Tetragonal CsKSnN2 from first principles

This crystal was modelled from CsLiSnN2 (P-4m2; itself a randomly generated crystal) by replacing Li by K.

PBEsol: plane-wave DFT (VASP), gave the structure
PET-OMat-S: machine-learned potential, relaxed for itself
r2SCAN+rVV10: meta-GGA DFT (VASP), at the PBEsol geometry

Computing times, on virtual CPUs of a shared server
Method | k-points | One run
PBEsol (VASP) | 9×9×5 | 86 s on 1 CPU
r2SCAN+rVV10 (VASP) | 9×9×5 | 10 min on 1 CPU
PET-OMat-S | n/a | under 1 s on 1 CPU
One run is the wall time to compute the 5-atom cell from scratch, at fixed geometry with those k-points, plus any analysis of its bands, orbitals and charges, which differs between methods.

A machine-learned potential finds that this structure, once disturbed, distorts and gains at least 438 meV per atom. The density of states is a broadened average over interpolated bands, and can be 20% or more from the value at the Fermi level itself.

Method | Formation energy (eV/atom) | Volume per atom (Å³) | Density of states at E_F (states/eV per atom)
PBEsol | 0.702 | 25.47 | 0.80
PET-OMat-S | 0.714 | 27.35 | n/a
r2SCAN+rVV10 | n/a | n/a | 0.62

It has no band gap in PBEsol, and the states at the Fermi level are mainly N p.

At 0 K, PET-OMat-S finds it unstable, with imaginary vibration at the zone centre (down to 248i cm⁻¹). In PBEsol it is unstable against its elements.

The crystal is tetragonal (P-4m2). Its primitive cell in JSON:
{"lattice_angstrom": [[4.3211, 0.0, 0.0], [0.0, 4.3211, 0.0], [0.0, 0.0, 6.819]], "species": ["K", "N", "N", "Sn", "Cs"], "fractional": [[0.0, 0.0, 0.5], [0.5, 0.0, 0.3348], [0.0, 0.5, 0.6652], [0.5, 0.5, 0.5], [0.0, 0.0, 0.0]]}